Relaxed crystal structures

Ac5Ge3 (P63/mcm), relaxed in r2SCAN:
{"group": "P6_3/mcm", "cell": {"a": 9.339, "c": 7.379}, "sites": [["Ac", "4d", "1/3", "2/3", 0], ["Ac", "6g", 0.2456, 0, 0.25], ["Ge", "6g", 0.6043, 0, 0.25]]}

Ra5Ge3 (I4/mcm), relaxed in r2SCAN:
{"group": "I4/mcm", "cell": {"a": 8.789, "c": 17.277}, "sites": [["Ra", "4c", 0, 0, 0], ["Ra", "16l", 0.1821, 0.6821, 0.1422], ["Ge", "4a", 0, 0, 0.25], ["Ge", "8h", 0.3947, 0.8947, 0]]}

Y5Ge3 (P63/mcm), relaxed in PBEsol:
{"group": "P6_3/mcm", "cell": {"a": 8.422, "c": 6.334}, "sites": [["Y", "4d", "1/3", "2/3", 0], ["Y", "6g", 0.2425, 0, 0.25], ["Ge", "6g", 0.6058, 0, 0.25]]}
